Relaxed surfaces of Al5As3S3 (I212121)

Miller indices refer to the conventional cell with roughly a = 10.9 Å, b = 16.4 Å, c = 5.5 Å. A slab's termination, or an adsorbate's site, needn't be the most stable one. Unless it was free, the lattice is the bulk crystal's, which may come from another functional.

A (010) slab (20 Al, 12 As and 12 S atoms), relaxed in r2SCAN+rVV10:
44
Lattice="5.5024 0 0 0 10.8348 0 0 0 30.3963" pbc="T T F"
As 0.089 2.81 8.042
S 2.66 5.465 8.291
S 0.062 8.15 8.28
S 2.718 10.705 8.472
Al 4.13 1.411 9.16
Al 4.116 4.295 9.468
Al 1.332 6.775 9.513
Al 1.33 1.405 9.629
Al 4.214 9.212 9.628
As 2.832 2.736 11.041
As 5.487 5.441 11.088
As 2.706 8.067 11.086
As 5.457 10.825 11.088
Al 1.232 3.977 12.517
Al 4.018 6.68 12.523
Al 1.508 9.541 12.516
Al 4.223 1.466 12.599
S 2.804 0.1 13.875
S 0.068 2.669 13.864
S 2.672 5.288 13.851
As 5.493 8.147 13.875
Al 1.375 6.642 15.173
Al 4.126 9.611 15.223
S 5.423 0.129 16.545
S 2.819 2.748 16.532
S 0.053 5.317 16.522
As 2.742 8.105 16.522
Al 1.471 3.951 17.798
Al 3.984 1.441 17.879
Al 4.259 6.711 17.88
Al 1.267 9.572 17.873
As 2.706 5.427 19.308
As 5.457 8.186 19.311
As 2.736 10.811 19.308
As 0.081 2.681 19.356
Al 4.081 4.012 20.767
Al 1.463 7.04 20.768
Al 1.365 1.123 20.928
Al 4.084 9.477 20.883
Al 1.379 4.006 21.236
S 5.469 5.547 21.924
S 2.813 8.103 22.116
S 5.411 10.787 22.105
As 2.84 2.607 22.355

A (010) slab (20 Al, 12 As and 12 S atoms), relaxed in r2SCAN+rVV10 with the first 16 atoms held:
44
Lattice="5.5024 0 0 0 10.8348 0 0 0 29.0981" pbc="T T F"
Al 1.253 1.29 12.507
Al 4.249 4.128 12.507
Al 1.52 6.882 12.558
Al 3.983 9.37 12.558
S 0.092 5.501 13.836
S 5.41 10.751 13.836
As 2.751 2.709 13.869
S 2.751 8.126 13.9
Al 4.127 1.233 15.198
Al 1.376 4.184 15.198
As 0 2.709 16.528
S 0 8.126 16.496
S 2.659 5.501 16.56
S 2.843 10.751 16.56
Al 1.232 6.882 17.838
Al 4.271 9.37 17.838
Al 4.653 9.159 7.123
Al 0.787 7.267 7.47
S 2.759 2.717 8.193
S 5.462 0.119 8.288
S 0.029 5.319 8.287
As 2.808 8.153 8.291
Al 3.974 1.465 9.567
Al 1.527 3.938 9.57
Al 4.214 6.675 9.69
Al 1.26 9.587 9.655
As 5.499 2.707 10.991
As 2.725 0.013 11.073
As 2.761 5.392 11.08
As 0.004 8.126 11.106
Al 1.576 1.353 17.887
Al 4.029 4.153 17.963
As 0.12 0.033 19.214
As 2.719 8.128 19.232
As 2.783 2.717 19.445
As 5.458 5.48 19.384
Al 1.479 9.556 20.733
Al 4.395 1.421 20.775
Al 3.872 6.696 20.815
Al 1.31 4.068 20.908
S 3.369 10.397 21.925
S 0.139 2.611 22.141
S 2.484 5.561 22.108
As 4.972 8.683 22.051

A (110) slab (40 Al, 24 As and 24 S atoms), relaxed in r2SCAN+rVV10:
88
Lattice="5.5024 0 0 0 19.7196 0 0 0 32.0256" pbc="T T F"
As 4.999 11.078 7.197
S 0.061 6.883 7.505
S 2.9 16.642 7.649
Al 4.536 8.759 7.885
Al 2.36 18.791 7.953
S 3.255 12.248 8.342
S 5.344 2.696 8.351
Al 4.112 0.863 8.795
Al 1.367 10.872 8.9
As 0.153 18.698 9.114
As 2.592 8.807 9.259
Al 1.192 6.824 9.437
Al 4.217 16.77 9.408
S 2.514 4.981 9.814
S 0.003 14.849 9.875
Al 1.143 3.056 10.109
Al 4.198 13.023 10.328
As 2.673 1.289 10.793
As 0.022 11.123 10.936
Al 1.23 19.101 11.221
Al 3.929 9.246 11.258
As 5.344 7.285 11.419
As 2.78 17.2 11.419
Al 3.904 5.335 11.693
Al 1.32 15.314 11.769
As 5.456 3.487 12.191
As 2.761 13.362 12.238
Al 4.067 1.589 12.719
Al 1.412 11.447 12.858
S 5.374 19.449 13.089
S 2.637 9.54 13.152
Al 1.165 7.708 13.466
Al 3.965 17.629 13.504
As 2.699 5.851 13.71
As 0.015 15.763 13.744
Al 1.45 3.836 14.12
Al 4.263 13.764 14.174
S 2.808 2.002 14.595
S 0.078 11.888 14.649
S 5.451 8.188 15.235
S 2.741 18.068 15.285
Al 4.239 6.367 15.523
Al 1.496 16.281 15.598
As 0.03 4.357 16.004
As 2.782 14.246 16.022
Al 4.247 2.322 16.428
Al 1.488 12.236 16.503
S 5.493 0.535 16.74
S 2.7 10.415 16.791
S 2.829 6.715 17.377
S 0.057 16.602 17.431
Al 1.512 4.839 17.851
Al 4.201 14.767 17.905
As 2.766 2.84 18.282
As 5.451 12.753 18.315
Al 1.214 0.974 18.521
Al 3.917 10.895 18.559
S 5.388 9.063 18.874
S 2.623 18.874 18.937
Al 4.163 7.157 19.168
Al 1.316 17.015 19.306
As 0.01 5.241 19.788
As 2.705 15.116 19.835
Al 4.072 3.289 20.256
Al 1.153 13.269 20.332
As 0.029 1.403 20.607
As 2.593 11.318 20.606
Al 1.177 9.358 20.768
Al 3.981 19.222 20.805
As 2.773 7.481 21.09
As 5.424 17.315 21.233
Al 1.447 5.58 21.698
Al 3.894 15.547 21.917
S 2.754 3.754 22.151
S 5.265 13.623 22.211
Al 1.465 1.833 22.618
Al 3.944 11.779 22.589
As 5.343 9.796 22.766
As 2.904 19.625 22.912
Al 4.118 7.732 23.125
Al 1.361 17.74 23.23
S 0.504 6.356 23.684
S 2.593 15.907 23.674
Al 1.785 9.844 24.141
Al 5.112 19.532 24.072
S 0.149 1.962 24.376
S 2.812 11.721 24.521
As 2.248 7.526 24.829

A (031) slab (30 Al, 18 As and 18 S atoms), relaxed in r2SCAN+rVV10 with the first 22 atoms held:
66
Lattice="10.8348 0 0 -5.4174 11.6615 0 0 0 23.94" pbc="T T F"
Al 9.37 0.954 10.847
S -0.084 2.867 10.951
Al 4.184 4.868 11.024
S 5.501 6.739 10.967
Al 4.128 8.63 10.976
As 5.417 10.668 10.993
Al 4.128 1.106 11.072
S 5.501 2.997 11.081
S -0.084 6.869 11.097
As 0 10.73 11.055
Al -1.465 8.782 11.201
Al 1.29 2.88 12.842
As 8.126 1.022 12.931
As 2.709 4.902 12.937
S 8.126 4.925 12.915
Al -3.953 10.525 12.941
As 2.709 0.947 13.005
Al 6.882 3.105 12.994
Al 1.233 6.815 12.968
S -2.709 8.706 13.021
As 2.709 8.728 12.998
Al 1.29 10.751 13.093
S 5.115 2.883 6.479
As 5.661 6.65 6.726
As 0.127 6.817 6.949
S 5.554 10.564 7.006
S 0.128 10.821 7.222
S -0.158 3.116 7.251
Al 4.353 4.766 7.387
Al 4.565 8.653 7.396
Al 4.413 1.123 7.519
Al -0.948 8.799 7.649
Al -1.199 4.971 7.798
Al -4.167 10.668 8.924
S 8.111 1.069 9.022
Al 1.136 2.951 9.013
Al 6.756 6.624 8.954
As 2.744 8.76 8.951
As 2.646 1.037 9.068
S 7.9 4.741 9.075
As 2.668 4.843 9.122
As -2.77 8.704 9.138
Al 1.245 6.87 9.151
Al 1.564 10.873 9.175
Al -1.523 4.897 14.803
S -0.143 6.819 14.797
S 5.368 6.853 14.76
S 5.497 10.663 14.826
Al 9.55 0.848 14.941
As -0.021 2.937 14.868
As 5.435 3.02 14.954
Al 4.023 5.017 15.039
S -0.071 10.743 14.986
Al 4.054 1.018 15.057
Al 4.799 8.767 16.021
Al 1.629 6.866 16.237
Al 1.847 2.978 16.392
Al 1.725 10.785 16.377
Al 7.281 2.984 16.493
Al 6.804 6.669 16.503
S 2.801 1.073 16.879
As 8.417 0.968 17.132
As 8.399 5.009 17.093
As 2.823 5.013 17.164
As 2.636 8.782 17.219
S 6.454 8.518 17.528

A (130) slab (30 Al, 18 As and 18 S atoms), relaxed in r2SCAN+rVV10 with the first 27 atoms held:
66
Lattice="5.5024 0 0 2.7512 18.2209 0 0 0 28.588" pbc="T T F"
Al 1.498 5.082 11.238
As 5.459 0.755 11.831
S 2.843 6.909 11.802
S 5.594 12.822 11.859
Al 4.249 14.649 12.423
Al 4.004 2.551 12.521
S 2.751 10.452 12.988
As 5.502 4.432 13.094
As 5.502 16.584 13.102
Al 4.127 6.349 13.613
Al 7.022 12.169 13.623
Al 1.232 0.117 13.812
S 5.41 8.14 14.232
S 2.659 1.927 14.328
As 2.795 14.144 14.28
Al 3.983 9.949 14.747
Al 1.376 3.717 14.947
Al 7.022 16.119 14.937
As 2.751 5.634 15.466
As 5.502 11.704 15.458
S 2.751 17.835 15.571
Al 1.253 7.516 16.039
Al 4.249 13.639 16.136
As 2.707 9.312 16.729
S 5.594 15.465 16.701
S 5.594 3.158 16.757
Al 4.249 4.984 17.322
S 2.987 4.443 6.987
Al 1.991 6.129 7.951
As 2.82 8.359 7.985
As 5.549 13.815 7.973
S 5.475 1.834 8.11
Al 4.315 3.684 8.612
Al 4.683 11.529 8.576
Al 6.625 9.779 9.089
Al 4.505 15.627 9.066
S 5.417 17.7 9.338
As 5.567 5.671 9.358
S 2.665 11.5 9.685
Al 1.245 1.418 9.836
Al 4.158 7.654 9.939
Al 6.886 13.342 9.937
As 2.803 3.159 10.539
As 2.707 15.273 10.583
S 5.505 9.114 10.902
Al 6.782 17.2 11.139
Al 6.756 11.08 17.4
S 2.825 0.851 17.655
As 2.645 13.03 17.999
As 5.59 6.883 18.068
Al 1.551 2.462 18.4
Al 6.694 14.883 18.6
Al 4.004 8.646 18.711
S 7.84 16.774 19.065
As 2.948 4.33 19.291
S 5.411 10.593 19.259
Al 4.385 12.594 19.519
Al 3.732 0.407 19.593
Al 1.629 6.382 19.966
As 5.705 1.708 20.336
Al 4.124 16.467 20.358
S 2.808 8.188 20.499
Al 4.904 3.992 20.721
As 5.432 14.423 20.658
As 1.98 0.333 21.451
S 5.915 5.609 21.707

A (120) slab (40 Al, 24 As and 24 S atoms), relaxed in r2SCAN+rVV10:
88
Lattice="5.5024 0 0 0 27.222 0 0 0 26.9522" pbc="T T F"
S 4.67 3.95 7.052
As 4.599 27.128 7.215
S 2.864 17.41 7.343
S 3.004 21.793 7.742
Al 3.727 2.135 7.843
As 0.224 7.644 7.761
Al 2.238 15.343 7.896
As 0.017 11.818 8.201
Al 4.354 5.755 8.266
Al 2.078 23.598 8.477
Al 4.566 9.663 8.58
As 2.869 25.926 8.55
Al 3.871 13.549 8.846
Al 0.949 0.275 8.867
S 1.858 2.273 8.923
As 0.064 15.415 9.082
Al 4.219 17.433 9.088
S 5.482 19.423 9.37
Al 4.185 21.321 9.59
S 2.834 5.603 9.923
Al 1.468 7.534 9.888
As 0.109 23.37 9.938
As 2.716 9.592 10.122
Al 1.131 11.534 10.398
Al 4.239 25.341 10.503
S 2.665 13.235 10.879
S 5.459 27.212 10.932
Al 1.395 15.124 11.077
As 2.84 17.127 11.121
Al 1.347 19.084 11.255
S 5.462 3.586 11.491
As 2.759 21.084 11.586
Al 4.279 5.447 11.771
As 0.077 7.48 11.889
Al 1.295 22.961 12.045
Al 4.208 9.531 12.08
S 0.026 11.269 12.311
As 2.739 24.929 12.376
Al 1.418 26.946 12.675
S 2.678 1.589 13.043
S 0.105 15.011 12.974
Al 4.252 16.881 13.112
Al 1.257 3.489 13.271
As 0.033 18.938 13.281
As 2.784 5.319 13.671
Al 4.008 20.769 13.682
Al 1.501 7.376 13.84
S 5.429 22.668 13.909
S 2.856 9.246 13.978
Al 4.169 24.533 14.277
S 2.777 12.988 14.641
As 5.491 26.55 14.576
Al 4.046 1.296 14.907
Al 1.457 14.726 14.872
As 2.828 16.777 15.063
Al 1.528 18.811 15.181
As 0.008 3.173 15.366
S 2.71 20.671 15.461
Al 4.099 5.173 15.697
As 0.088 7.13 15.831
Al 4.146 9.133 15.875
S 2.708 24.267 16.02
S 5.416 11.022 16.073
Al 1.488 26.138 16.45
Al 3.882 12.723 16.554
As 5.467 14.665 16.83
As 2.861 0.887 17.014
S 0.082 18.654 17.029
Al 4.219 16.723 17.065
Al 1.434 2.936 17.362
S 2.731 4.835 17.582
Al 1.468 6.824 17.864
As 2.815 8.842 17.87
S 4.61 21.984 18.029
Al 1.12 10.708 18.106
Al 3.7 23.982 18.085
Al 1.815 14.594 18.372
As 0.117 25.553 18.402
Al 4.829 0.66 18.475
Al 1.603 18.503 18.686
As 2.768 12.439 18.751
Al 4.989 8.914 19.056
Al 0.976 22.122 19.11
S 0.253 2.464 19.21
As 2.975 16.614 19.192
S 0.113 6.848 19.61
As 1.848 24.351 19.737
S 1.918 20.307 19.9

A (101) slab (30 Al, 18 As and 18 S atoms), relaxed in r2SCAN+rVV10 with the first 27 atoms held:
66
Lattice="10.2364 0 0 -3.0235 9.7797 0 0 0 28.5549" pbc="T T F"
Al 5.358 2.818 11.392
S 6.81 6.939 11.707
S 1.101 3.787 11.783
As 5.431 0.424 11.866
Al 9.179 3.1 12.36
Al 0.185 9.596 12.579
As 9.121 0.728 13.053
S 4.606 4.058 13.053
As 0.288 7.242 13.053
Al -1.991 6.646 13.528
Al 3.848 9.751 13.747
As 8.321 4.343 14.241
S 3.829 7.487 14.324
S 2.504 1.1 14.4
Al 6.013 3.705 14.715
Al 0.366 0.496 14.948
Al 1.687 6.734 14.972
As 6.094 1.412 15.506
S 1.777 4.596 15.506
As 7.498 7.927 15.506
Al -0.292 4.051 16.041
Al 5.278 7.156 16.065
Al 3.879 0.813 16.298
S 5.332 4.934 16.613
S -0.378 1.782 16.689
As 0.928 8.198 16.772
Al 7.7 1.095 17.266
As 7.026 2.15 6.729
Al 8.171 4.093 7.622
As 0.147 2.756 7.852
S 6.869 5.858 7.933
As 1.853 9.196 7.923
Al 5.163 1.786 8.133
Al 8.414 1.632 8.68
As -0.197 6.236 9.219
Al -0.038 8.576 9.19
S 5.32 9.261 9.445
S 3.948 3.149 9.543
Al 1.607 2.666 9.807
Al 7.798 5.752 9.932
Al 3.101 8.686 9.962
As 7.607 3.306 10.546
As 1.737 0.31 10.642
S 3.331 6.654 10.813
Al 1.238 6.028 11.089
Al 6.797 9.139 11.141
Al -1.306 7.497 17.334
As -1.181 5.205 18.007
As 4.618 8.523 17.989
S 3.218 1.832 18.232
Al 6.714 4.759 18.505
Al 2.372 8.032 18.801
S -2.166 8.858 18.94
As 6.966 2.42 19.177
Al -0.11 9.579 19.219
S 2.384 5.719 19.431
Al 0.439 4.622 19.625
Al 6.027 8.234 19.943
Al 4.834 1.646 20.043
Al 8.771 1.822 20.634
Al 4.177 4.915 20.587
As 6.29 5.929 20.612
As 1.551 9.128 20.82
S 0.322 3.019 21.066
S 3.908 3.002 21.544
S 5.68 9.667 21.604
